Relaxed point defects in AgAlZn6Te2S6 (Cm)

Each is one defect in a periodic cell, named by the atoms that it adds and removes. Nearby atoms may have rearranged, and its site needn't be the most stable one. Unless it was free, the lattice is the bulk crystal's, which may come from another functional.

Ag in place of one Te atom (Ag4Al3S18Te5Zn18, charge +2, atomic moments summing to 0.5 μB), relaxed in r2SCAN:
48
Lattice="-6.4599 -3.9768 -6.841 6.5288 -3.9768 -6.9059 -0.0345 -7.9537 6.8735" pbc="T T T"
Ag 0.057 -7.949 -13.616
S -0.706 -7.953 -11.191
S 2.528 -6.027 -10.343
Zn 0.152 -9.856 -10.189
Zn 0.169 -6.058 -10.184
Zn 3.336 -6.261 -8.158
S -0.784 -10.058 -8.072
Zn -3.142 -5.785 -8.105
S -0.794 -5.874 -8.043
Al -0.058 -11.956 -7.119
Te -3.911 -7.972 -6.891
S 2.451 -7.961 -6.944
Ag -0.076 -7.99 -6.728
Zn -3.42 -11.895 -4.72
Zn 3.062 -7.979 -4.727
Te 5.676 -7.948 -4.656
Zn -3.765 -3.995 -4.667
Ag 0.726 -3.992 -4.694
Te -0.804 -11.944 -4.618
Zn 3.293 -11.903 -4.377
Zn -3.203 -7.985 -4.299
S -0.866 -7.943 -4.339
Zn 3.48 -3.977 -4.335
S 2.433 -9.875 -3.461
S 2.431 -6 -3.472
S -4.063 -10.023 -3.427
Zn 0.092 -9.82 -3.364
S -4.017 -5.911 -3.422
Zn 0.14 -6.299 -3.181
Zn -3.167 -10.133 -1.269
Zn 3.33 -9.655 -1.315
Zn 3.34 -6.194 -1.258
S -0.823 -10.016 -1.191
S 5.669 -9.873 -1.239
S -0.855 -5.813 -1.21
Zn -3.216 -5.735 -1.227
S -0.841 -2.097 -1.203
Al -0.101 -11.916 -0.311
Al -0.06 -3.965 -0.225
Te 2.565 -11.932 -0.089
S 2.428 -7.945 -0.101
S -3.936 -11.927 -0.038
Te -3.971 -7.958 -0.035
Ag -0.096 -7.912 0.113
S -0.895 -7.955 2.503
S 2.399 -9.899 3.394
Zn 0.056 -6.083 3.518
Zn 0.1 -9.604 3.665

Ag in place of one Te atom (Ag4Al3S18Te5Zn18, charge -2, atomic moments summing to 0.5 μB), loosely relaxed in r2SCAN:
48
Lattice="-6.4599 -3.9768 -6.841 6.5288 -3.9768 -6.9059 -0.0345 -7.9537 6.8735" pbc="T T T"
S -0.562 -7.949 -11.015
S 2.639 -6.046 -10.26
Zn 0.281 -9.867 -10.173
Zn 0.32 -6.066 -10.102
S -0.708 -10.095 -8.054
Zn -3.114 -5.652 -8.104
S -0.75 -5.713 -8.076
Zn 3.483 -6.064 -7.947
Al -0.037 -12.041 -7.136
Te -3.814 -7.975 -6.935
S 2.571 -7.984 -6.936
Ag 0.025 -7.879 -6.863
Ag 2.486 -4.095 -6.767
Ag 5.205 -4.029 -6.686
Zn -3.333 -3.932 -4.752
Te -0.658 -3.927 -4.789
Zn 3.106 -7.96 -4.68
Zn -3.415 -11.985 -4.64
Te -0.776 -12.005 -4.635
Zn 3.565 -3.991 -4.5
S -0.813 -7.898 -4.45
Zn -3.152 -7.969 -4.343
Zn 3.331 -11.932 -4.242
S -4.046 -10.004 -3.461
Zn 0.039 -9.798 -3.504
S 2.516 -6.033 -3.462
S 2.396 -9.868 -3.431
Zn 0.166 -6.048 -3.444
S -3.913 -5.91 -3.435
S -0.989 -9.896 -1.362
Zn 3.397 -6.252 -1.318
S -0.738 -5.858 -1.274
Zn -3.309 -10.208 -1.236
S 5.635 -9.875 -1.243
Zn -3.101 -5.748 -1.242
S -0.651 -2.148 -1.245
Zn 2.147 -9.92 -1.068
Al 0.102 -11.676 -0.502
Al 0.027 -4.007 -0.266
S -4.166 -11.94 -0.041
Te -3.936 -7.954 0.025
S 2.441 -7.902 -0.029
Ag -0.118 -7.956 0.145
Te -0.775 -3.988 2.231
S -0.854 -7.958 2.556
S 2.498 -9.9 3.433
Zn 0.16 -9.835 3.485
Zn 0.064 -6.113 3.6

Ag in place of one Te atom (Ag4Al3S18Te5Zn18, charge -4, atomic moments summing to 0.5 μB), loosely relaxed in r2SCAN:
48
Lattice="-6.4599 -3.9768 -6.841 6.5288 -3.9768 -6.9059 -0.0345 -7.9537 6.8735" pbc="T T T"
S -0.597 -7.951 -11.079
S 2.557 -6.075 -10.26
Zn 0.217 -9.86 -10.203
Zn 0.243 -6.088 -10.082
Zn -3.261 -5.63 -8.161
S -0.727 -10.036 -8.06
S -0.938 -5.811 -8.099
Zn 3.402 -6.047 -7.9
Al 0.039 -11.92 -7.115
S 2.54 -8.071 -6.977
Te -3.845 -7.946 -6.919
Ag 2.444 -4.043 -6.943
Ag 0.01 -7.824 -6.821
Ag 5.116 -4.017 -6.801
Zn -3.471 -3.927 -4.758
Zn -3.376 -11.904 -4.658
Zn 3.035 -8.012 -4.722
Te 5.718 -7.956 -4.728
Te -0.834 -3.977 -4.743
Zn 3.468 -3.877 -4.707
Te -0.738 -11.94 -4.615
S -0.785 -7.953 -4.38
Zn -3.12 -7.963 -4.331
Zn 3.304 -11.922 -4.087
S 2.49 -6.055 -3.501
S -4.026 -9.967 -3.44
S 2.473 -9.832 -3.356
S -3.973 -5.953 -3.426
Zn 0.152 -6.039 -3.441
Zn 0.14 -9.797 -3.311
Zn 3.36 -6.194 -1.362
S -0.954 -10.018 -1.257
S 5.757 -9.744 -1.278
S -0.637 -2.215 -1.299
Zn -3.266 -10.211 -1.212
S -0.747 -5.938 -1.244
Zn -3.117 -5.826 -1.246
Zn 3.206 -9.863 -0.881
Al 0.111 -11.896 -0.419
Al 0.014 -4.045 -0.312
S -4.26 -11.914 -0.075
S 2.461 -7.802 -0.019
Te -3.896 -7.982 0.094
Ag -0.074 -8.065 0.166
S -0.874 -7.948 2.578
Zn 0.125 -9.88 3.432
S 2.451 -9.83 3.36
Zn 0.087 -6.064 3.517

Ag in place of one Zn atom (Ag4Al3S18Te6Zn17, charge -1), loosely relaxed in r2SCAN:
48
Lattice="-6.4599 -3.9768 -6.841 6.5288 -3.9768 -6.9059 -0.0345 -7.9537 6.8735" pbc="T T T"
Ag 0 -7.952 -13.608
S -0.646 -7.958 -11.204
S 2.525 -6.039 -10.344
Zn 0.191 -9.799 -10.215
Zn 0.188 -6.12 -10.207
Zn 3.35 -6.18 -8.157
S -0.792 -10.056 -8.085
S -0.792 -5.859 -8.084
Zn -3.151 -5.699 -8.142
Al -0.064 -11.936 -7.114
S 2.474 -7.955 -6.969
Te -3.923 -7.957 -6.931
Ag -0.074 -7.959 -6.733
Zn 3.056 -7.988 -4.722
Te 5.7 -7.935 -4.656
Zn -3.37 -3.982 -4.668
Te -0.805 -11.953 -4.614
Zn -3.447 -11.905 -4.646
Te -0.755 -3.982 -4.624
Zn 3.294 -11.944 -4.33
S -0.868 -7.966 -4.337
Zn -3.195 -7.944 -4.338
Ag 3.294 -3.977 -4.27
S 2.438 -9.904 -3.48
S -4.053 -9.956 -3.425
Zn 0.093 -9.819 -3.365
S 2.381 -6.198 -3.415
S -3.997 -5.912 -3.426
Zn 0.089 -6.135 -3.319
Zn -3.176 -10.171 -1.252
Zn 3.296 -9.721 -1.292
Zn 3.298 -6.233 -1.302
S -0.827 -10.034 -1.215
S 5.67 -9.84 -1.244
S -0.83 -5.87 -1.178
Zn -3.18 -5.739 -1.244
S -0.827 -2.087 -1.187
Al -0.067 -11.93 -0.266
Al -0.081 -3.976 -0.244
Te 2.528 -11.934 -0.128
S 2.455 -7.965 -0.05
S -4.015 -11.912 -0.021
Te -3.97 -7.955 -0.026
Ag -0.082 -7.969 0.164
S -0.908 -7.932 2.549
Zn 0.049 -9.774 3.549
S 2.343 -9.724 3.474
Zn 0.063 -6.08 3.519

Ag in place of one Al atom (Ag4Al2S18Te6Zn18, charge -2), loosely relaxed in r2SCAN:
48
Lattice="-6.4599 -3.9768 -6.841 6.5288 -3.9768 -6.9059 -0.0345 -7.9537 6.8735" pbc="T T T"
Ag -0.029 -7.957 -13.504
S -0.845 -7.95 -11.128
S 2.46 -6.022 -10.356
Zn 0.101 -9.871 -10.218
Zn 0.13 -6.081 -10.218
Zn 3.406 -6.18 -8.185
Zn -3.144 -5.785 -8.086
S -0.757 -5.837 -8.073
S -0.745 -10.042 -8.039
Al -0.052 -11.943 -7.118
S 2.53 -7.95 -6.971
Te -3.758 -7.972 -6.89
Ag 0.008 -7.94 -6.749
Zn -3.43 -11.937 -4.667
Zn 3.156 -7.953 -4.706
Zn -3.418 -3.988 -4.674
Te -0.802 -11.931 -4.625
Te 5.706 -7.955 -4.608
Te -0.792 -3.97 -4.599
Zn 3.316 -11.93 -4.351
Zn -3.149 -7.951 -4.368
S -0.803 -7.987 -4.373
Zn 3.27 -3.976 -4.301
S 2.445 -9.889 -3.452
S 2.44 -6.041 -3.455
S -4.071 -5.905 -3.456
S -4.053 -10.005 -3.431
Zn 0.106 -9.813 -3.35
Zn 0.085 -6.138 -3.308
Zn -3.19 -10.187 -1.26
Zn 3.318 -9.715 -1.273
Zn 3.35 -6.16 -1.274
S -0.906 -6.067 -1.292
Zn -3.147 -5.751 -1.299
S -0.891 -1.845 -1.262
S -0.831 -10.065 -1.216
S 5.67 -9.859 -1.188
Ag -0.002 -3.97 -0.347
Al -0.086 -11.92 -0.215
S 2.47 -7.945 -0.078
S -4.037 -11.936 -0.042
Te 2.523 -11.922 -0.033
Te -3.981 -7.973 -0.026
Ag -0.09 -7.963 0.12
S -0.884 -7.902 2.493
S 2.386 -9.861 3.434
Zn 0.026 -6.042 3.539
Zn 0.007 -9.745 3.566

Ag in place of one Al atom (Ag4Al2S18Te6Zn18, charge -1, atomic moments summing to 0.7 μB), loosely relaxed in r2SCAN:
48
Lattice="-6.4599 -3.9768 -6.841 6.5288 -3.9768 -6.9059 -0.0345 -7.9537 6.8735" pbc="T T T"
Ag -0.054 -7.893 -13.549
S -0.844 -7.933 -11.165
S 2.457 -6.023 -10.353
Zn 0.135 -9.811 -10.241
Zn 0.128 -6.078 -10.219
Zn 3.363 -6.158 -8.178
S -0.758 -10.048 -8.087
Zn -3.151 -5.774 -8.079
S -0.773 -5.849 -8.072
Al -0.04 -11.929 -7.125
S 2.518 -7.953 -6.989
Te -3.773 -7.981 -6.843
Ag -0.01 -7.951 -6.761
Zn -3.421 -11.943 -4.669
Zn 3.122 -7.934 -4.746
Zn -3.417 -3.984 -4.677
Te -0.795 -11.926 -4.636
Te 5.73 -7.948 -4.639
Te -0.793 -3.974 -4.592
S -0.789 -7.982 -4.363
Zn 3.301 -11.932 -4.345
Zn -3.122 -7.951 -4.319
Zn 3.269 -3.973 -4.303
S 2.467 -9.867 -3.47
S -4.057 -5.903 -3.451
S -4.031 -10.011 -3.423
S 2.456 -6.044 -3.444
Zn 0.122 -9.814 -3.349
Zn 0.098 -6.134 -3.308
S 5.667 -9.819 -1.252
Zn 3.307 -9.721 -1.28
Zn 3.338 -6.186 -1.25
S -0.899 -6.081 -1.266
Zn -3.151 -5.764 -1.291
Zn -3.177 -10.191 -1.242
S -0.824 -10.069 -1.214
S -0.914 -1.849 -1.221
Ag -0.022 -3.971 -0.361
Al -0.092 -11.929 -0.215
S 2.456 -7.965 -0.072
S -4.054 -11.937 -0.037
Te 2.514 -11.915 -0.024
Te -3.97 -7.973 -0.02
Ag -0.1 -7.983 0.151
S -0.89 -7.936 2.525
S 2.391 -9.867 3.445
Zn 0.077 -6.092 3.517
Zn 0.025 -9.777 3.588

Zn in place of one S atom (Ag3Al3S17Te6Zn19, charge +2), loosely relaxed in r2SCAN:
48
Lattice="-6.4599 -3.9768 -6.841 6.5288 -3.9768 -6.9059 -0.0345 -7.9537 6.8735" pbc="T T T"
S -0.802 -7.965 -11.155
S 2.473 -5.978 -10.265
Zn 0.107 -9.845 -10.18
Zn 0.135 -6.08 -10.226
Zn -3.01 -5.993 -8.367
S -0.79 -10.048 -8.051
Zn 3.359 -6.182 -8.074
S -0.755 -5.886 -8.066
Al -0.055 -11.949 -7.123
S 2.492 -7.966 -6.944
Te -3.917 -7.918 -6.898
Ag -0.032 -7.995 -6.701
Ag 6.151 -3.975 -6.722
Zn -3.377 -11.929 -4.756
Zn 3.076 -7.96 -4.71
Te 5.693 -7.939 -4.661
Te -0.825 -3.972 -4.658
Te -0.778 -11.939 -4.629
Zn 3.29 -4.01 -4.356
Zn 3.35 -11.909 -4.314
Zn -3.142 -7.937 -4.33
S -0.834 -7.947 -4.322
Zn -3.319 -3.995 -4.156
S -4.058 -10.013 -3.514
S 2.463 -9.882 -3.472
S 2.444 -6.028 -3.467
Zn 0.131 -9.812 -3.392
Zn 0.108 -6.095 -3.349
S -4.069 -5.968 -3.337
Zn -3.03 -9.935 -1.494
S 5.711 -9.871 -1.255
Zn 3.33 -9.707 -1.311
Zn 3.325 -6.197 -1.304
S -0.775 -10.019 -1.222
Zn -3.14 -5.771 -1.16
S -0.8 -5.846 -1.213
S -0.794 -2.062 -1.211
Al -0.09 -11.924 -0.272
Al -0.089 -3.965 -0.239
Te 2.526 -11.911 -0.055
S 2.458 -7.953 -0.123
Zn -4.243 -11.931 -0.013
Te -3.955 -8.033 0.006
Ag -0.065 -7.924 0.139
S -0.867 -7.948 2.518
S 2.389 -9.859 3.331
Zn 0.04 -9.794 3.5
Zn 0.05 -6.086 3.485

Zn in place of one S atom (Ag3Al3S17Te6Zn19, charge +4), loosely relaxed in r2SCAN:
48
Lattice="-6.4599 -3.9768 -6.841 6.5288 -3.9768 -6.9059 -0.0345 -7.9537 6.8735" pbc="T T T"
S -0.868 -7.996 -11.275
Zn 0.131 -9.824 -10.246
Zn -0.596 -6.13 -10.116
S -0.789 -9.845 -8.118
Zn -3.316 -5.808 -8.114
S -0.933 -5.844 -7.943
Zn 3.542 -6.233 -7.556
Al -0.061 -11.682 -7.199
S 2.427 -8.027 -6.887
Te -3.905 -7.971 -6.815
Ag 6.284 -4.28 -6.78
Ag -0.095 -7.884 -6.634
Zn 0.957 -14.004 -6.18
Zn -3.207 -4.608 -4.88
Zn -3.346 -11.943 -4.671
Te -0.634 -11.908 -4.623
Te 5.705 -7.963 -4.627
Zn 3.08 -7.871 -4.648
Te -0.781 -3.989 -4.602
Zn 3.609 -11.285 -4.547
Zn 3.186 -4.01 -4.358
S -0.818 -7.975 -4.276
Zn -3.119 -8.037 -4.244
S -3.943 -10.059 -3.386
S 2.424 -5.997 -3.424
Zn 0.172 -9.752 -3.256
S 2.503 -9.739 -3.346
Zn 0.105 -6.12 -3.302
S -4.062 -6.01 -3.345
Zn -3.001 -10.2 -1.294
Zn 3.332 -6.15 -1.288
Zn -3.052 -5.584 -1.303
S -0.805 -2.228 -1.254
Zn 3.399 -9.67 -1.193
S 5.812 -9.741 -1.184
S -0.796 -5.931 -1.156
S -0.733 -10.006 -1.139
Al -0.072 -11.92 -0.224
Al -0.026 -4.072 -0.189
Te 2.549 -11.913 -0.101
S -4.111 -11.85 0.023
Te -3.923 -7.989 0.027
S 2.557 -7.912 -0.043
Ag 0.041 -7.949 0.188
S -0.771 -7.886 2.568
S 2.408 -9.87 3.4
Zn 0.055 -9.796 3.483
Zn 0.208 -6.054 3.538

Zn in place of one S atom (Ag3Al3S17Te6Zn19, charge -2), loosely relaxed in r2SCAN:
48
Lattice="-6.4599 -3.9768 -6.841 6.5288 -3.9768 -6.9059 -0.0345 -7.9537 6.8735" pbc="T T T"
S -0.849 -7.982 -11.061
Zn 0.142 -9.881 -10.22
Zn 0.529 -6.625 -9.648
Zn 2.75 -6.089 -8.351
Zn -3.162 -5.803 -8.24
S -0.76 -10.088 -8.041
S -0.874 -5.864 -7.896
Al 0.039 -11.95 -7.039
Te -3.971 -7.953 -6.943
S 2.519 -7.955 -6.918
Ag -0.002 -8.011 -6.695
Ag 6.354 -4.077 -6.644
Zn -3.902 -3.908 -4.97
Te 5.721 -7.981 -4.683
Zn 3.091 -7.89 -4.695
Zn -3.208 -11.986 -4.639
Te -0.971 -3.918 -4.596
Te -0.562 -12.151 -4.498
S -0.836 -7.981 -4.301
Zn -3.174 -7.943 -4.341
Zn 3.298 -4.001 -4.31
Zn 3.535 -11.794 -4.134
Zn 2.471 -13.815 -3.902
S -3.917 -10.012 -3.488
S -4.06 -5.925 -3.539
Zn 0.129 -9.874 -3.363
S 2.489 -9.735 -3.415
Zn 0.043 -6.024 -3.409
S 2.413 -6.006 -3.438
Zn -3.227 -5.705 -1.355
Zn -3.156 -10.13 -1.264
Zn 3.376 -9.701 -1.262
Zn 3.34 -6.185 -1.278
S -0.792 -10.027 -1.19
S 5.745 -9.838 -1.215
S -0.839 -5.835 -1.234
S -0.993 -2.062 -1.238
S -4.168 -11.987 -0.389
Al -0.157 -3.905 -0.316
Al -0.129 -11.901 -0.14
Te -3.875 -7.89 -0.078
Te 2.505 -11.875 0.02
S 2.567 -7.941 -0.023
Ag 0.005 -7.916 0.078
S -0.668 -7.848 2.501
S 2.393 -9.913 3.334
Zn 0.02 -9.787 3.545
Zn 0.216 -6.055 3.565

Zn in place of one S atom (Ag3Al3S17Te6Zn19, charge -4), loosely relaxed in r2SCAN:
48
Lattice="-6.4599 -3.9768 -6.841 6.5288 -3.9768 -6.9059 -0.0345 -7.9537 6.8735" pbc="T T T"
S -0.87 -7.973 -11.13
Zn 0.062 -9.922 -10.296
S 2.37 -6.188 -10.311
Zn 0.093 -6.104 -10.274
Zn 5.105 -4.871 -8.25
S -0.784 -10.03 -8.105
Zn 3.476 -6.668 -8.108
Zn -3.104 -5.807 -8.124
S -0.759 -5.841 -8.118
Al 0.044 -11.908 -7.206
Te -4.006 -7.943 -6.942
Te 2.466 -4.021 -6.879
S 2.265 -8.18 -6.823
Ag -0.247 -7.917 -6.69
Ag -6.219 -4.739 -6.404
Zn -3.403 -11.945 -4.693
Te -0.756 -11.903 -4.697
Zn 3.132 -8.06 -4.671
Zn -3.415 -4.015 -4.649
Te -0.801 -3.945 -4.649
Zn -3.207 -7.971 -4.415
Zn 3.261 -4.022 -4.366
S -0.854 -7.961 -4.259
S -4.035 -10.012 -3.476
S 2.429 -6.08 -3.45
Zn 3.913 -12.214 -3.381
S 2.529 -9.967 -3.39
Zn 0.202 -9.827 -3.365
S -4.08 -5.959 -3.435
Zn 0.056 -6.045 -3.314
Zn 0.188 -1.947 -3.008
Zn -3.193 -10.096 -1.297
S -0.813 -10.024 -1.265
S 5.755 -9.809 -1.272
Zn 3.309 -6.146 -1.261
Zn 3.394 -9.777 -1.222
Zn -3.162 -5.814 -1.232
S -0.843 -5.599 -1.248
Al -0.525 -3.1 -0.832
Al -0.143 -11.904 -0.233
S -3.892 -11.924 -0.063
S 2.499 -7.965 -0.099
Ag -0.091 -7.732 -0.105
Te -3.905 -7.994 0.042
Te -0.822 -4.001 2.077
S -0.582 -8.033 2.321
S 2.534 -9.887 3.386
Zn 0.018 -6.099 3.413

Zn in place of one S atom (Ag3Al3S17Te6Zn19, charge +1, atomic moments summing to 0.5 μB), relaxed in r2SCAN:
48
Lattice="-6.4599 -3.9768 -6.841 6.5288 -3.9768 -6.9059 -0.0345 -7.9537 6.8735" pbc="T T T"
S -0.808 -7.945 -11.086
Zn 0.128 -9.841 -10.158
Zn 0.158 -6.053 -10.179
S 2.485 -5.975 -10.197
Zn -3.059 -5.579 -8.38
S -0.774 -5.857 -8.052
S -0.765 -10.073 -8.03
Zn 3.39 -6.186 -8.049
Al -0.011 -11.982 -7.122
Te -3.874 -7.779 -6.963
S 2.507 -7.986 -6.931
Ag -0.034 -7.975 -6.712
Zn -4.112 -3.944 -6.745
Ag 6.225 -3.977 -6.643
Zn -3.418 -11.945 -4.811
Zn 3.084 -7.959 -4.698
Te 5.712 -7.931 -4.66
Te -0.912 -3.979 -4.656
Te -0.788 -11.952 -4.643
Zn 3.312 -11.952 -4.35
Zn -3.166 -7.926 -4.366
S -0.838 -7.944 -4.322
Zn -3.542 -4.001 -4.324
Zn 3.299 -3.996 -4.323
S -4.057 -10.01 -3.592
S 2.464 -9.899 -3.491
S 2.44 -6.02 -3.464
Zn 0.126 -9.816 -3.393
Zn 0.092 -6.077 -3.352
S -4.06 -5.991 -3.279
Zn -3.066 -10.299 -1.539
Zn 3.349 -9.733 -1.328
Zn 3.339 -6.14 -1.294
S -0.785 -10.035 -1.24
S 5.731 -9.904 -1.248
S -0.781 -5.829 -1.192
S -0.77 -2.035 -1.192
Zn -3.135 -5.826 -1.122
Al -0.078 -11.914 -0.241
S 2.461 -7.946 -0.184
Al -0.039 -3.941 -0.239
Te 2.541 -11.91 -0.023
Te -3.917 -8.171 -0.039
Ag -0.076 -7.945 0.132
S -0.889 -7.945 2.512
S 2.364 -9.863 3.287
Zn 0.009 -9.814 3.479
Zn 0.065 -6.094 3.478

Zn in place of one S atom (Ag3Al3S17Te6Zn19, charge +3, atomic moments summing to 0.6 μB), loosely relaxed in r2SCAN:
48
Lattice="-6.4599 -3.9768 -6.841 6.5288 -3.9768 -6.9059 -0.0345 -7.9537 6.8735" pbc="T T T"
Ag -0.021 -7.94 -13.578
S -0.915 -8.026 -11.247
Zn -0.269 -6.113 -10.255
Zn 0.095 -9.832 -10.215
Zn -3.189 -5.866 -8.199
S -0.78 -9.967 -8.078
S -0.821 -5.879 -8.067
Zn 3.571 -6.192 -7.564
Al -0.079 -11.843 -7.141
S 2.426 -7.988 -6.915
Te -3.895 -7.981 -6.847
Ag -0.126 -7.926 -6.676
Zn 1.487 -14.115 -5.392
Zn -3.245 -4.562 -4.896
Zn -3.451 -11.948 -4.681
Zn 3.073 -7.867 -4.671
Te -0.779 -11.858 -4.625
Zn 3.583 -11.291 -4.554
Te 5.702 -7.962 -4.649
Te -0.803 -3.968 -4.619
Zn 3.174 -3.991 -4.386
Zn -3.16 -8.038 -4.27
S -0.848 -7.945 -4.297
S -4.015 -10.043 -3.396
S 2.446 -9.736 -3.391
S -4.082 -6.003 -3.365
S 2.417 -5.991 -3.438
Zn 0.107 -9.759 -3.294
Zn 0.095 -6.099 -3.32
Zn -3.057 -10.221 -1.301
Zn 3.395 -9.651 -1.251
Zn 3.334 -6.177 -1.286
Zn -3.091 -5.607 -1.293
S -0.773 -10.013 -1.159
S 5.738 -9.816 -1.19
S -0.81 -5.87 -1.179
S -0.754 -2.086 -1.154
Al -0.093 -11.937 -0.258
Al -0.025 -4.01 -0.207
S -4.043 -11.968 -0.097
Te 2.52 -11.89 -0.127
S 2.494 -7.929 -0.069
Te -3.956 -8.025 0.021
Ag -0.023 -7.925 0.158
S -0.799 -7.899 2.556
S 2.365 -9.887 3.375
Zn 0.018 -9.802 3.535
Zn 0.127 -6.048 3.572

Zn in place of one S atom (Ag3Al3S17Te6Zn19, charge -1, atomic moments summing to 0.5 μB), relaxed in r2SCAN:
48
Lattice="-6.4599 -3.9768 -6.841 6.5288 -3.9768 -6.9059 -0.0345 -7.9537 6.8735" pbc="T T T"
S -0.858 -8.011 -11.131
Zn 0.099 -9.901 -10.231
Zn 0.455 -6.632 -9.761
Zn 2.906 -6.154 -8.247
Zn -3.191 -5.766 -8.168
S -0.776 -10.084 -8.052
S -0.865 -5.863 -7.948
Al 0.022 -11.949 -7.058
Te -3.985 -7.958 -6.923
S 2.476 -7.983 -6.919
Ag -0.054 -8.006 -6.709
Ag 6.348 -4.069 -6.721
Zn -3.68 -4.036 -4.793
Te 5.7 -7.992 -4.699
Zn 3.075 -7.873 -4.688
Zn -3.225 -11.992 -4.627
Te -0.949 -3.906 -4.614
Te -0.563 -12.148 -4.516
Zn -3.167 -7.981 -4.332
S -0.839 -7.977 -4.313
Zn 3.279 -3.968 -4.319
Zn 3.542 -11.746 -4.242
Zn 2.49 -13.737 -3.785
S -3.926 -10.032 -3.457
S -4.08 -5.961 -3.486
S 2.398 -5.982 -3.453
Zn 0.128 -9.868 -3.377
S 2.484 -9.738 -3.442
Zn 0.035 -6.038 -3.408
Zn 3.379 -9.673 -1.298
Zn 3.328 -6.181 -1.289
Zn -3.194 -5.711 -1.328
S -1.011 -2.075 -1.263
Zn -3.156 -10.128 -1.244
S -0.8 -10.023 -1.207
S 5.737 -9.842 -1.231
S -0.83 -5.842 -1.241
Al -0.161 -3.914 -0.313
S -4.127 -11.941 -0.195
Al -0.129 -11.902 -0.192
Te -3.888 -7.89 -0.073
Te 2.5 -11.877 -0.034
S 2.579 -7.94 -0.019
Ag 0.029 -7.928 0.054
S -0.669 -7.824 2.464
S 2.37 -9.892 3.39
Zn -0.002 -9.742 3.524
Zn 0.209 -6.047 3.558

Zn in place of one S atom (Ag3Al3S17Te6Zn19, charge -3, atomic moments summing to 0.5 μB), loosely relaxed in r2SCAN:
48
Lattice="-6.4599 -3.9768 -6.841 6.5288 -3.9768 -6.9059 -0.0345 -7.9537 6.8735" pbc="T T T"
S -0.84 -8.003 -11.274
Zn 0.085 -9.893 -10.297
S 2.344 -6.176 -10.318
Zn 0.056 -6.126 -10.312
Zn 5.022 -4.94 -8.389
S -0.778 -10.025 -8.122
Zn 3.382 -6.69 -8.144
Zn -3.033 -5.849 -8.077
S -0.708 -5.848 -8.105
Al 0.044 -11.904 -7.202
Te -4.015 -7.958 -6.932
Te 2.484 -4.033 -6.863
S 2.248 -8.198 -6.823
Ag -0.263 -7.933 -6.671
Ag -6.185 -4.682 -6.617
Zn -3.401 -11.925 -4.688
Te -0.768 -11.888 -4.694
Zn 3.121 -8.046 -4.68
Zn -3.383 -4.017 -4.614
Te -0.764 -3.881 -4.569
Zn -3.208 -7.975 -4.41
Zn 3.274 -4.038 -4.358
S -0.861 -7.956 -4.244
Zn 3.779 -12.137 -3.489
S -4.036 -10.01 -3.452
S 2.523 -9.955 -3.384
S 2.431 -6.083 -3.445
S -4.067 -5.959 -3.43
Zn 0.185 -9.826 -3.344
Zn 0.058 -6.046 -3.314
Zn 0.307 -1.812 -2.968
Zn -3.179 -10.111 -1.275
S 5.741 -9.797 -1.285
Zn 3.317 -6.148 -1.259
S -0.806 -10.029 -1.235
Zn 3.378 -9.771 -1.206
Zn -3.184 -5.831 -1.224
S -0.85 -5.628 -1.231
Al -0.605 -3.233 -0.778
Al -0.129 -11.901 -0.193
S 2.495 -7.96 -0.09
Ag -0.08 -7.774 -0.059
S -3.834 -11.957 -0.033
Te -3.898 -8.006 0.062
Te -0.823 -3.964 2.053
S -0.606 -8.012 2.369
S 2.583 -9.884 3.426
Zn 0.036 -6.071 3.419

Zn in place of one S atom (Ag3Al3S17Te6Zn19, charge -5, atomic moments summing to 0.5 μB), loosely relaxed in r2SCAN:
48
Lattice="-6.4599 -3.9768 -6.841 6.5288 -3.9768 -6.9059 -0.0345 -7.9537 6.8735" pbc="T T T"
S -0.889 -7.992 -11.114
Zn 0.064 -9.951 -10.313
S 2.356 -6.254 -10.317
Zn 0.098 -6.14 -10.256
Zn 3.534 -6.633 -8.155
S -0.746 -10.051 -8.104
S -0.764 -5.851 -8.107
Zn -3.111 -5.842 -8.106
Al 0.053 -11.924 -7.175
Te -3.971 -7.998 -6.925
Te 2.466 -4.034 -6.89
S 2.302 -8.137 -6.843
Ag -0.204 -7.935 -6.7
Ag -6.269 -4.819 -6.364
Zn -3.407 -11.926 -4.693
Te -0.751 -11.91 -4.671
Zn 3.129 -7.987 -4.666
Zn -3.438 -4.06 -4.657
Te -0.812 -3.926 -4.635
Zn -3.208 -7.983 -4.411
Zn 3.245 -3.998 -4.374
S -0.864 -7.942 -4.284
Zn 3.862 -12.142 -3.431
S -4.029 -10.01 -3.442
S 2.454 -9.839 -3.413
S -4.082 -5.995 -3.422
S 2.417 -6.032 -3.445
Zn 0.156 -9.791 -3.349
Zn 0.043 -6.04 -3.304
Zn 0.202 -1.852 -3.036
Zn 5.087 -12.705 -1.45
Zn -3.21 -10.114 -1.251
S -0.841 -10.05 -1.255
Zn 3.384 -9.814 -1.269
Zn 3.35 -6.165 -1.264
S 5.754 -9.83 -1.218
Zn -3.162 -5.815 -1.222
S -0.853 -5.645 -1.25
Al -0.496 -2.995 -0.876
Al -0.149 -11.918 -0.218
Ag -0.066 -7.75 -0.156
S -3.924 -11.958 -0.064
S 2.53 -7.986 -0.11
Te -3.895 -7.994 0.085
Te -0.818 -4.06 2.119
S -0.523 -8.041 2.267
S 2.557 -9.869 3.39
Zn -0.004 -6.142 3.449
